Relaxed point defects in WN4Si2 (P63/mmc)

Each is one defect in a periodic cell, named by the atoms that it adds and removes. Nearby atoms may have rearranged, and its site needn't be the most stable one. Unless it was free, the lattice is the bulk crystal's, which may come from another functional.

One N vacancy (N71Si36W18, charge -3), loosely relaxed in r2SCAN+rVV10:
125
Lattice="8.6838 0 0 4.3419 7.5204 0 0 0 19.6825" pbc="T T T"
N 1.439 0.841 1.495
N 4.343 0.837 1.464
N 7.246 0.841 1.495
N 2.893 3.342 1.467
N 5.792 3.342 1.47
N 8.684 3.333 1.494
N 7.236 5.85 1.467
N 4.343 5.852 1.471
N 10.133 5.85 1.465
Si 2.891 1.668 2.008
Si 5.79 1.669 2.01
Si 4.34 4.176 1.986
Si 7.237 4.176 2.013
Si 10.127 4.176 2.009
Si 5.788 6.686 2.013
Si 8.682 6.684 1.996
Si 11.577 6.686 2.011
Si 8.682 1.67 2.074
N 2.893 1.648 3.711
N 5.781 1.649 3.714
N 4.334 4.171 3.694
N 7.245 4.182 3.716
N 10.111 4.185 3.711
N 5.798 6.687 3.716
N 8.678 6.68 3.711
N 11.558 6.687 3.716
N 8.676 1.665 3.793
W 5.778 5.005 4.949
W 1.447 2.503 5.038
W 4.332 2.492 4.951
W 7.216 2.501 5.045
W 8.678 5.006 4.973
W 11.565 5.008 4.951
W 4.331 7.502 5.048
W 7.231 7.515 4.973
W 10.117 7.51 4.975
N 2.942 1.667 6.217
N 5.728 1.664 6.219
N 4.335 4.172 6.202
N 7.196 4.218 6.214
N 10.154 4.218 6.216
N 5.807 6.628 6.214
N 11.544 6.633 6.218
N 8.675 6.677 6.236
Si 8.681 1.67 7.129
Si 2.863 1.654 7.942
Si 5.812 1.653 7.946
Si 4.337 4.173 7.931
Si 7.254 4.154 7.938
Si 10.103 4.156 7.94
Si 5.78 6.71 7.939
Si 11.575 6.711 7.946
Si 8.678 6.68 7.971
N 1.42 0.845 8.342
N 8.679 3.309 8.337
N 7.252 0.844 8.357
N 2.894 3.341 8.442
N 5.782 3.341 8.441
N 4.338 5.841 8.44
N 4.337 0.837 8.477
N 7.23 5.844 8.472
N 10.131 5.842 8.476
N 2.897 1.675 11.273
N 5.79 1.675 11.274
N 8.686 1.675 11.277
N 4.343 4.181 11.275
N 7.238 4.181 11.274
N 10.133 4.181 11.273
N 5.791 6.688 11.274
N 8.685 6.688 11.278
N 11.58 6.687 11.274
Si 1.448 0.843 11.718
Si 4.345 0.841 11.726
Si 7.243 0.842 11.716
Si 2.897 3.347 11.728
Si 5.793 3.347 11.728
Si 8.687 3.344 11.719
Si 4.345 5.855 11.727
Si 7.239 5.854 11.726
Si 10.135 5.854 11.726
N 1.456 0.844 13.47
N 4.349 0.845 13.473
N 7.243 0.843 13.469
N 2.902 3.351 13.473
N 5.796 3.351 13.473
N 8.691 3.352 13.471
N 4.35 5.857 13.473
N 7.243 5.857 13.473
N 10.14 5.857 13.473
W 0.009 0.01 14.722
W 2.903 0.009 14.724
W 5.798 0.009 14.724
W 1.456 2.516 14.723
W 4.351 2.516 14.725
W 7.246 2.516 14.722
W 2.904 5.023 14.725
W 5.798 5.023 14.725
W 8.693 5.023 14.724
N 1.455 0.844 15.977
N 4.35 0.844 15.979
N 7.244 0.844 15.977
N 2.902 3.351 15.979
N 5.798 3.351 15.979
N 8.691 3.351 15.977
N 4.35 5.858 15.978
N 7.244 5.858 15.978
N 10.139 5.858 15.978
Si 1.451 0.841 17.714
Si 4.346 0.841 17.715
Si 7.241 0.841 17.713
Si 2.899 3.348 17.715
Si 5.794 3.348 17.715
Si 8.688 3.347 17.714
Si 4.346 5.855 17.715
Si 7.241 5.855 17.715
Si 10.135 5.854 17.715
N 2.896 1.674 18.189
N 5.792 1.674 18.188
N 8.686 1.675 18.187
N 4.344 4.182 18.189
N 7.239 4.182 18.189
N 10.133 4.181 18.189
N 5.792 6.689 18.188
N 8.686 6.688 18.188
N 11.581 6.689 18.188

One N vacancy (N71Si36W18, charge -1, atomic moments summing to 1.6 μB), loosely relaxed in r2SCAN+rVV10:
125
Lattice="8.6838 0 0 4.3419 7.5204 0 0 0 19.6825" pbc="T T T"
N 1.441 0.84 1.472
N 4.342 0.837 1.46
N 7.242 0.84 1.472
N 2.893 3.343 1.456
N 5.79 3.343 1.457
N 8.683 3.337 1.47
N 4.342 5.853 1.457
N 7.236 5.851 1.458
N 10.132 5.851 1.458
Si 2.89 1.67 1.967
Si 5.789 1.67 1.969
Si 8.681 1.671 2.009
Si 4.339 4.178 1.953
Si 7.235 4.176 1.967
Si 10.127 4.176 1.966
Si 5.787 6.687 1.968
Si 8.682 6.684 1.965
Si 11.576 6.687 1.968
N 2.885 1.657 3.689
N 5.785 1.657 3.691
N 8.679 1.668 3.74
N 4.335 4.176 3.677
N 7.239 4.178 3.689
N 10.116 4.177 3.687
N 5.792 6.69 3.69
N 8.679 6.679 3.692
N 11.566 6.689 3.69
W 4.332 2.502 4.933
W 5.779 5.008 4.928
W 8.677 5.002 4.946
W 11.565 5.009 4.931
W 7.235 7.515 4.947
W 10.125 7.514 4.947
W 7.221 2.509 4.98
W 10.129 2.508 4.979
W 4.334 7.504 4.982
N 2.92 1.673 6.188
N 5.749 1.673 6.187
N 4.336 4.177 6.183
N 7.207 4.201 6.186
N 10.147 4.2 6.19
N 5.796 6.65 6.185
N 11.562 6.648 6.188
N 8.68 6.678 6.202
Si 8.679 1.67 7.416
Si 2.882 1.668 7.918
Si 5.798 1.669 7.917
Si 4.34 4.178 7.916
Si 7.242 4.168 7.916
Si 10.122 4.169 7.919
Si 5.784 6.696 7.915
Si 8.682 6.684 7.936
Si 11.58 6.694 7.918
N 1.411 0.857 8.301
N 7.272 0.858 8.3
N 8.683 3.302 8.301
N 4.343 0.839 8.433
N 2.897 3.345 8.415
N 5.786 3.345 8.413
N 4.343 5.848 8.412
N 7.236 5.85 8.431
N 10.133 5.85 8.434
N 2.895 1.671 11.283
N 5.79 1.671 11.283
N 8.684 1.672 11.292
N 4.343 4.179 11.285
N 7.238 4.179 11.284
N 10.131 4.179 11.283
N 5.79 6.686 11.284
N 8.684 6.685 11.287
N 11.579 6.687 11.283
Si 1.447 0.84 11.757
Si 4.345 0.838 11.758
Si 7.242 0.84 11.757
Si 2.896 3.345 11.756
Si 5.793 3.345 11.756
Si 8.686 3.342 11.757
Si 4.345 5.852 11.756
Si 7.239 5.852 11.758
Si 10.134 5.852 11.758
N 1.455 0.841 13.498
N 4.348 0.842 13.497
N 7.241 0.841 13.498
N 2.9 3.348 13.496
N 5.796 3.348 13.496
N 8.69 3.349 13.498
N 4.348 5.855 13.497
N 7.242 5.855 13.498
N 10.138 5.855 13.498
W 0.008 0.007 14.749
W 2.903 0.007 14.75
W 5.797 0.007 14.75
W 1.455 2.514 14.75
W 4.35 2.514 14.749
W 7.244 2.514 14.749
W 2.903 5.021 14.749
W 5.797 5.02 14.749
W 8.692 5.021 14.75
N 1.454 0.841 16.003
N 4.348 0.842 16.003
N 7.242 0.841 16.003
N 2.901 3.348 16.003
N 5.795 3.348 16.003
N 8.69 3.348 16.003
N 4.348 5.855 16.002
N 7.242 5.855 16.002
N 10.138 5.855 16.002
Si 1.449 0.838 17.74
Si 4.344 0.838 17.74
Si 7.239 0.838 17.74
Si 2.897 3.345 17.74
Si 5.792 3.345 17.74
Si 8.686 3.345 17.74
Si 4.344 5.852 17.74
Si 7.239 5.852 17.739
Si 10.134 5.852 17.739
N 2.895 1.672 18.219
N 5.79 1.672 18.219
N 8.684 1.672 18.217
N 4.342 4.179 18.219
N 7.237 4.179 18.219
N 10.131 4.179 18.219
N 5.79 6.686 18.219
N 8.684 6.686 18.218
N 11.579 6.686 18.219

One N vacancy (N71Si36W18, charge -2, atomic moments summing to 0.8 μB), loosely relaxed in r2SCAN+rVV10:
125
Lattice="8.6838 0 0 4.3419 7.5204 0 0 0 19.6825" pbc="T T T"
N 1.437 0.846 1.477
N 4.34 0.84 1.456
N 7.241 0.845 1.479
N 2.891 3.347 1.455
N 5.79 3.347 1.461
N 8.681 3.341 1.479
N 4.34 5.857 1.457
N 7.234 5.855 1.458
N 10.131 5.854 1.456
Si 2.889 1.674 1.981
Si 5.786 1.673 1.988
Si 8.678 1.676 2.039
Si 4.337 4.182 1.968
Si 7.234 4.181 1.994
Si 10.125 4.18 1.991
Si 5.785 6.691 1.986
Si 8.681 6.687 1.979
Si 11.574 6.691 1.99
N 2.89 1.657 3.693
N 5.776 1.653 3.7
N 4.332 4.179 3.681
N 7.243 4.187 3.703
N 10.111 4.18 3.699
N 5.782 6.695 3.699
N 8.68 6.679 3.698
N 11.567 6.694 3.7
N 8.674 1.672 3.763
W 4.328 2.496 4.94
W 5.777 5.015 4.936
W 11.567 5.01 4.938
W 8.684 0.002 5.021
W 1.457 2.476 5.01
W 7.207 2.494 5.02
W 8.676 5.002 4.957
W 7.233 7.518 4.957
W 10.118 7.518 4.957
N 2.938 1.663 6.207
N 5.723 1.665 6.199
N 4.334 4.177 6.188
N 7.196 4.217 6.19
N 10.155 4.2 6.194
N 5.8 6.645 6.203
N 11.56 6.646 6.2
N 8.679 6.676 6.215
Si 8.655 1.703 7.243
Si 2.87 1.654 7.934
Si 5.809 1.657 7.922
Si 4.341 4.172 7.919
Si 7.246 4.16 7.912
Si 10.121 4.159 7.919
Si 5.786 6.706 7.933
Si 8.683 6.679 7.949
Si 11.583 6.699 7.929
N 7.274 0.848 8.311
N 1.41 0.851 8.328
N 8.685 3.306 8.296
N 2.9 3.339 8.428
N 5.788 3.339 8.422
N 4.344 5.84 8.427
N 4.344 0.832 8.461
N 7.238 5.843 8.453
N 10.136 5.842 8.451
N 2.897 1.671 11.283
N 5.792 1.671 11.283
N 8.686 1.672 11.29
N 4.344 4.178 11.285
N 7.24 4.178 11.283
N 10.133 4.178 11.283
N 5.792 6.685 11.284
N 8.686 6.685 11.288
N 11.58 6.685 11.283
Si 1.448 0.839 11.737
Si 4.346 0.838 11.742
Si 7.244 0.839 11.738
Si 2.898 3.344 11.742
Si 5.794 3.344 11.742
Si 8.688 3.341 11.741
Si 4.346 5.852 11.742
Si 7.24 5.851 11.743
Si 10.135 5.851 11.743
N 1.456 0.841 13.486
N 4.349 0.842 13.488
N 7.243 0.84 13.487
N 2.902 3.348 13.488
N 5.797 3.348 13.488
N 8.691 3.349 13.488
N 4.349 5.855 13.488
N 7.244 5.854 13.489
N 10.139 5.854 13.489
W 0.009 0.007 14.739
W 2.904 0.007 14.739
W 5.798 0.007 14.74
W 1.456 2.514 14.739
W 4.351 2.514 14.74
W 7.246 2.514 14.739
W 2.904 5.021 14.74
W 5.798 5.02 14.74
W 8.693 5.021 14.74
N 1.455 0.841 15.993
N 4.349 0.842 15.994
N 7.244 0.841 15.994
N 2.902 3.348 15.995
N 5.797 3.348 15.995
N 8.691 3.348 15.994
N 4.349 5.855 15.994
N 7.243 5.855 15.994
N 10.139 5.855 15.995
Si 1.45 0.838 17.733
Si 4.345 0.838 17.733
Si 7.24 0.838 17.733
Si 2.897 3.345 17.734
Si 5.793 3.345 17.734
Si 8.687 3.345 17.733
Si 4.345 5.852 17.734
Si 7.239 5.852 17.733
Si 10.134 5.852 17.734
N 2.895 1.672 18.205
N 5.79 1.672 18.205
N 8.685 1.672 18.203
N 4.343 4.179 18.206
N 7.238 4.179 18.205
N 10.132 4.179 18.205
N 5.79 6.686 18.205
N 8.685 6.686 18.205
N 11.579 6.686 18.205

One Si vacancy (N72Si35W18, charge -4), loosely relaxed in r2SCAN+rVV10:
125
Lattice="8.6838 0 0 4.3419 7.5204 0 0 0 19.6825" pbc="T T T"
N 1.457 0.836 1.584
N 4.346 0.84 1.593
N 7.234 0.836 1.585
N 2.901 3.347 1.602
N 5.792 3.347 1.603
N 8.688 3.353 1.583
N 4.346 5.851 1.603
N 7.241 5.853 1.593
N 10.136 5.853 1.593
Si 2.898 1.672 2.091
Si 5.79 1.673 2.093
Si 8.686 1.673 2.055
Si 4.344 4.18 2.1
Si 7.239 4.181 2.092
Si 10.133 4.181 2.091
Si 5.793 6.686 2.092
Si 8.686 6.687 2.084
Si 11.579 6.686 2.092
N 2.895 1.671 3.817
N 5.785 1.671 3.818
N 8.682 1.669 3.771
N 4.34 4.176 3.83
N 7.235 4.18 3.817
N 10.13 4.178 3.816
N 5.79 6.682 3.817
N 8.683 6.684 3.81
N 11.576 6.68 3.818
W 8.68 0.03 5.065
W 4.337 2.501 5.089
W 7.262 2.487 5.065
W 10.099 2.488 5.064
W 5.788 5.012 5.09
W 8.681 5.008 5.069
W 11.571 5.01 5.089
W 7.231 7.518 5.069
W 10.131 7.519 5.07
N 2.848 1.654 6.336
N 5.83 1.655 6.337
N 8.682 1.669 6.256
N 7.27 4.149 6.337
N 10.093 4.146 6.337
N 4.339 4.176 6.326
N 5.781 6.727 6.338
N 8.682 6.683 6.304
N 11.584 6.727 6.337
Si 2.868 1.654 8.08
Si 5.815 1.654 8.08
Si 4.342 4.179 8.069
Si 7.266 4.164 8.085
Si 10.101 4.163 8.083
Si 5.792 6.717 8.083
Si 8.683 6.684 8.054
Si 11.575 6.716 8.081
N 4.343 0.845 8.47
N 2.893 3.342 8.503
N 5.794 3.34 8.505
N 7.23 5.846 8.475
N 10.139 5.846 8.472
N 4.342 5.857 8.505
N 1.641 0.726 8.828
N 7.045 0.726 8.83
N 8.685 3.566 8.827
Si 1.492 0.812 10.639
Si 7.193 0.812 10.636
Si 8.685 3.394 10.649
N 8.683 1.671 10.864
N 2.916 1.686 11.104
N 5.767 1.686 11.107
N 7.211 4.194 11.103
N 10.155 4.193 11.105
N 5.789 6.659 11.102
N 11.578 6.66 11.107
N 4.341 4.179 11.219
N 8.683 6.686 11.174
Si 4.343 0.844 11.679
Si 2.869 3.33 11.689
Si 5.817 3.33 11.69
Si 7.233 5.85 11.679
Si 10.137 5.85 11.68
Si 4.343 5.884 11.69
N 1.438 0.845 13.448
N 7.25 0.846 13.449
N 4.345 0.854 13.387
N 2.878 3.335 13.396
N 5.809 3.336 13.396
N 8.685 3.333 13.445
N 7.228 5.847 13.387
N 10.146 5.847 13.387
N 4.344 5.873 13.396
W 2.874 0.019 14.653
W 5.816 0.018 14.654
W 8.687 0.038 14.654
W 4.346 2.514 14.655
W 7.268 2.495 14.654
W 10.106 2.496 14.654
W 2.9 5.018 14.655
W 5.791 5.018 14.654
W 8.688 4.99 14.652
N 1.446 0.839 15.947
N 4.344 0.844 15.912
N 7.239 0.84 15.947
N 2.893 3.343 15.915
N 5.791 3.343 15.916
N 8.684 3.344 15.946
N 7.232 5.849 15.913
N 4.342 5.853 15.916
N 10.137 5.851 15.912
Si 4.339 0.836 17.622
Si 2.891 3.341 17.626
Si 5.786 3.341 17.627
Si 8.681 3.34 17.65
Si 4.338 5.848 17.627
Si 7.232 5.847 17.622
Si 10.129 5.847 17.622
Si 1.443 0.835 17.65
Si 7.234 0.835 17.651
N 8.678 6.682 18.146
N 2.893 1.67 18.164
N 5.779 1.67 18.164
N 8.678 1.668 18.188
N 4.336 4.175 18.154
N 7.227 4.177 18.163
N 10.129 4.177 18.163
N 5.784 6.677 18.163
N 11.572 6.677 18.164

One Si vacancy (N72Si35W18, charge -3, atomic moments summing to 0.9 μB), loosely relaxed in r2SCAN+rVV10:
125
Lattice="8.6838 0 0 4.3419 7.5204 0 0 0 19.6825" pbc="T T T"
N 1.456 0.835 1.571
N 4.345 0.839 1.58
N 7.234 0.835 1.572
N 2.899 3.346 1.589
N 5.791 3.346 1.59
N 8.687 3.352 1.571
N 4.345 5.851 1.59
N 7.24 5.852 1.581
N 10.135 5.852 1.58
Si 8.685 1.672 2.047
Si 2.897 1.672 2.083
Si 5.789 1.672 2.084
Si 4.343 4.179 2.09
Si 7.238 4.181 2.083
Si 10.132 4.181 2.082
Si 5.792 6.685 2.084
Si 8.685 6.686 2.075
Si 11.578 6.685 2.084
N 2.893 1.67 3.808
N 5.783 1.671 3.809
N 8.68 1.668 3.764
N 4.339 4.176 3.82
N 7.234 4.178 3.808
N 10.129 4.177 3.808
N 5.788 6.681 3.809
N 8.682 6.683 3.801
N 11.576 6.679 3.809
W 8.678 0.03 5.06
W 4.335 2.503 5.078
W 7.261 2.486 5.06
W 10.098 2.487 5.059
W 5.785 5.01 5.08
W 8.679 5.007 5.06
W 11.571 5.008 5.079
W 7.229 7.517 5.06
W 10.131 7.518 5.061
N 2.849 1.654 6.324
N 5.826 1.655 6.324
N 8.681 1.669 6.252
N 10.094 4.147 6.325
N 4.338 4.175 6.318
N 7.266 4.15 6.326
N 5.78 6.723 6.326
N 8.681 6.682 6.293
N 11.583 6.723 6.325
Si 8.681 6.683 8.037
Si 2.87 1.656 8.059
Si 5.809 1.656 8.059
Si 4.341 4.178 8.056
Si 7.259 4.165 8.062
Si 10.105 4.164 8.06
Si 5.79 6.711 8.062
Si 11.575 6.71 8.06
N 4.341 0.844 8.47
N 2.891 3.34 8.504
N 5.794 3.339 8.507
N 7.229 5.845 8.475
N 10.138 5.845 8.472
N 4.341 5.857 8.507
N 1.641 0.724 8.815
N 7.043 0.725 8.815
N 8.684 3.567 8.816
Si 1.491 0.81 10.595
Si 7.191 0.811 10.593
Si 8.683 3.395 10.596
N 8.681 1.67 10.87
N 2.905 1.677 11.129
N 5.776 1.677 11.133
N 7.221 4.188 11.122
N 10.141 4.186 11.127
N 5.789 6.668 11.123
N 11.576 6.671 11.132
N 8.682 6.685 11.191
N 4.339 4.177 11.251
Si 4.342 0.842 11.682
Si 2.86 3.324 11.696
Si 5.823 3.324 11.694
Si 7.232 5.848 11.68
Si 10.135 5.848 11.681
Si 4.342 5.889 11.694
N 4.345 0.853 13.404
N 2.881 3.337 13.416
N 5.807 3.339 13.416
N 7.227 5.847 13.403
N 10.146 5.847 13.404
N 4.346 5.869 13.416
N 1.439 0.844 13.496
N 7.249 0.845 13.498
N 8.685 3.335 13.495
W 2.875 0.029 14.658
W 5.829 0.028 14.657
W 8.691 0.031 14.665
W 4.347 2.515 14.664
W 7.263 2.503 14.666
W 10.116 2.502 14.671
W 2.901 5.019 14.663
W 5.795 5.02 14.662
W 8.695 4.99 14.658
N 4.347 0.842 15.913
N 2.899 3.348 15.922
N 5.789 3.348 15.922
N 4.345 5.85 15.922
N 7.234 5.851 15.913
N 10.138 5.855 15.913
N 1.448 0.839 15.96
N 7.244 0.842 15.96
N 8.685 3.346 15.959
Si 4.341 0.838 17.635
Si 2.894 3.344 17.643
Si 5.787 3.344 17.643
Si 4.34 5.849 17.643
Si 7.233 5.849 17.635
Si 10.132 5.85 17.635
Si 1.446 0.836 17.672
Si 7.236 0.837 17.673
Si 8.682 3.343 17.672
N 8.68 6.684 18.142
N 2.897 1.673 18.164
N 5.78 1.673 18.165
N 8.681 1.671 18.197
N 4.338 4.177 18.156
N 7.228 4.18 18.165
N 10.133 4.181 18.164
N 5.786 6.677 18.165
N 11.575 6.678 18.165

One W vacancy (N72Si36W17, charge -4, atomic moments summing to 1.9 μB), loosely relaxed in r2SCAN+rVV10:
125
Lattice="8.6838 0 0 4.3419 7.5204 0 0 0 19.6825" pbc="T T T"
N 1.439 0.835 1.44
N 4.341 0.84 1.435
N 7.239 0.835 1.437
N 2.894 3.338 1.431
N 5.788 3.339 1.434
N 8.684 3.354 1.38
N 7.238 5.849 1.388
N 10.13 5.848 1.39
N 4.341 5.85 1.444
Si 7.242 4.183 1.937
Si 10.121 4.182 1.939
Si 8.682 6.674 1.934
Si 2.88 1.663 1.963
Si 5.796 1.663 1.965
Si 8.678 1.682 1.996
Si 4.338 4.181 1.959
Si 5.789 6.681 2.003
Si 11.573 6.682 2.005
N 2.862 1.65 3.674
N 5.804 1.646 3.678
N 8.664 1.786 3.665
N 4.329 4.169 3.668
N 7.231 4.184 3.657
N 10.123 4.178 3.66
N 5.856 6.64 3.676
N 11.501 6.646 3.674
N 8.679 6.666 3.652
W 4.326 2.483 4.919
W 7.258 2.516 4.919
W 10.079 2.499 4.919
W 5.768 5.025 4.919
W 8.673 5.01 4.919
W 11.576 5.029 4.919
W 7.204 7.456 4.919
W 10.145 7.462 4.919
N 2.863 1.65 6.164
N 5.804 1.647 6.16
N 8.665 1.786 6.173
N 4.329 4.169 6.17
N 7.231 4.184 6.182
N 10.123 4.178 6.178
N 5.856 6.64 6.162
N 11.501 6.646 6.164
N 8.678 6.666 6.186
Si 8.678 1.682 7.842
Si 5.789 6.681 7.834
Si 11.573 6.682 7.833
Si 2.88 1.663 7.875
Si 5.796 1.663 7.873
Si 4.338 4.181 7.879
Si 7.242 4.183 7.901
Si 10.121 4.182 7.899
Si 8.682 6.674 7.904
N 1.439 0.835 8.398
N 4.341 0.84 8.403
N 7.24 0.835 8.401
N 2.894 3.338 8.407
N 5.788 3.339 8.404
N 10.129 5.848 8.448
N 4.341 5.85 8.394
N 8.684 3.354 8.458
N 7.238 5.85 8.45
N 2.895 1.673 11.302
N 5.789 1.673 11.302
N 8.684 1.672 11.303
N 4.342 4.179 11.301
N 7.235 4.18 11.304
N 10.133 4.179 11.304
N 5.789 6.687 11.304
N 8.684 6.688 11.302
N 11.579 6.687 11.303
Si 1.449 0.839 11.777
Si 4.344 0.839 11.779
Si 7.239 0.839 11.777
Si 2.897 3.346 11.78
Si 5.791 3.346 11.779
Si 8.686 3.345 11.774
Si 4.344 5.853 11.777
Si 7.239 5.853 11.776
Si 10.134 5.853 11.775
N 1.452 0.842 13.51
N 4.345 0.841 13.511
N 7.246 0.844 13.511
N 2.904 3.35 13.512
N 5.794 3.349 13.511
N 8.688 3.348 13.509
N 4.347 5.855 13.51
N 7.245 5.858 13.511
N 10.135 5.855 13.509
W 0.007 0.003 14.763
W 2.897 0.007 14.763
W 5.796 0.007 14.758
W 1.453 2.514 14.762
W 4.349 2.51 14.759
W 7.24 2.514 14.761
W 5.796 5.021 14.763
W 8.691 5.016 14.761
W 11.581 5.022 14.759
N 1.452 0.842 16.012
N 4.347 0.842 16.011
N 7.245 0.844 16.01
N 5.793 3.348 16.011
N 8.688 3.349 16.013
N 2.904 3.351 16.01
N 4.345 5.854 16.012
N 7.246 5.857 16.011
N 10.136 5.856 16.012
Si 1.449 0.839 17.745
Si 4.344 0.839 17.743
Si 7.24 0.839 17.744
Si 2.897 3.346 17.742
Si 5.792 3.346 17.742
Si 8.686 3.346 17.748
Si 4.344 5.853 17.745
Si 7.238 5.853 17.746
Si 10.134 5.852 17.747
N 2.895 1.673 18.22
N 5.789 1.673 18.218
N 8.684 1.673 18.219
N 4.342 4.179 18.219
N 7.235 4.18 18.218
N 10.133 4.179 18.219
N 5.789 6.687 18.219
N 8.684 6.688 18.22
N 11.579 6.687 18.218

One W vacancy (N72Si36W17, charge -2, atomic moments summing to 1.8 μB), loosely relaxed in r2SCAN+rVV10:
125
Lattice="8.6838 0 0 4.3419 7.5204 0 0 0 19.6825" pbc="T T T"
N 1.441 0.833 1.448
N 4.34 0.839 1.443
N 7.239 0.834 1.446
N 2.896 3.34 1.443
N 5.785 3.341 1.445
N 8.683 3.35 1.394
N 7.241 5.847 1.395
N 10.126 5.848 1.396
N 4.341 5.853 1.445
Si 7.241 4.181 1.935
Si 10.121 4.182 1.934
Si 8.681 6.675 1.935
Si 2.882 1.664 1.961
Si 5.794 1.664 1.961
Si 8.679 1.677 1.99
Si 4.338 4.186 1.961
Si 5.791 6.678 1.99
Si 11.571 6.68 1.991
N 5.801 1.648 3.681
N 2.864 1.651 3.681
N 8.672 1.773 3.672
N 4.33 4.197 3.681
N 7.235 4.177 3.662
N 10.118 4.18 3.662
N 5.868 6.623 3.671
N 11.493 6.633 3.669
N 8.679 6.672 3.663
W 4.33 2.497 4.919
W 7.271 2.509 4.919
W 10.071 2.508 4.919
W 5.807 5.039 4.919
W 8.676 5.008 4.919
W 11.543 5.047 4.919
W 7.206 7.465 4.919
W 10.146 7.469 4.919
N 5.801 1.648 6.156
N 2.864 1.651 6.157
N 8.672 1.773 6.166
N 4.33 4.197 6.156
N 7.235 4.177 6.176
N 10.118 4.18 6.175
N 5.868 6.623 6.167
N 11.493 6.633 6.169
N 8.679 6.672 6.174
Si 8.679 1.677 7.848
Si 5.791 6.678 7.848
Si 11.571 6.68 7.846
Si 2.882 1.664 7.877
Si 5.794 1.664 7.877
Si 4.338 4.186 7.877
Si 7.241 4.181 7.904
Si 10.121 4.182 7.904
Si 8.681 6.675 7.903
N 1.441 0.833 8.39
N 4.34 0.839 8.395
N 7.239 0.834 8.392
N 2.896 3.341 8.395
N 5.785 3.341 8.393
N 8.683 3.35 8.444
N 7.241 5.847 8.443
N 10.126 5.848 8.442
N 4.341 5.853 8.392
N 2.894 1.672 11.301
N 5.788 1.672 11.301
N 8.683 1.672 11.302
N 4.341 4.179 11.301
N 7.235 4.178 11.303
N 10.132 4.178 11.303
N 5.788 6.686 11.302
N 8.683 6.687 11.303
N 11.578 6.686 11.302
Si 1.448 0.838 11.766
Si 4.343 0.838 11.767
Si 7.238 0.838 11.765
Si 2.896 3.345 11.767
Si 5.791 3.345 11.768
Si 8.685 3.345 11.764
Si 4.343 5.852 11.765
Si 7.238 5.852 11.764
Si 10.133 5.852 11.764
N 1.452 0.842 13.508
N 4.347 0.842 13.508
N 7.241 0.842 13.508
N 2.9 3.348 13.509
N 5.794 3.348 13.509
N 8.689 3.348 13.508
N 4.347 5.855 13.508
N 7.241 5.855 13.507
N 10.136 5.855 13.507
W 0.006 0.007 14.761
W 2.901 0.007 14.761
W 5.796 0.007 14.761
W 1.454 2.514 14.761
W 4.349 2.514 14.761
W 7.243 2.515 14.761
W 2.901 5.021 14.761
W 5.796 5.021 14.761
W 8.691 5.021 14.761
N 1.452 0.842 16.014
N 4.347 0.842 16.014
N 7.241 0.842 16.014
N 2.9 3.348 16.013
N 5.794 3.348 16.013
N 8.689 3.349 16.014
N 4.347 5.855 16.014
N 7.241 5.855 16.014
N 10.136 5.855 16.014
Si 1.448 0.838 17.756
Si 4.343 0.838 17.755
Si 7.238 0.838 17.757
Si 2.896 3.345 17.754
Si 5.791 3.345 17.754
Si 8.685 3.345 17.758
Si 4.343 5.852 17.757
Si 7.238 5.852 17.758
Si 10.133 5.852 17.758
N 2.894 1.672 18.221
N 5.788 1.672 18.221
N 8.683 1.672 18.22
N 4.341 4.179 18.221
N 7.235 4.178 18.219
N 10.132 4.179 18.219
N 5.788 6.686 18.22
N 8.683 6.687 18.219
N 11.579 6.686 18.22
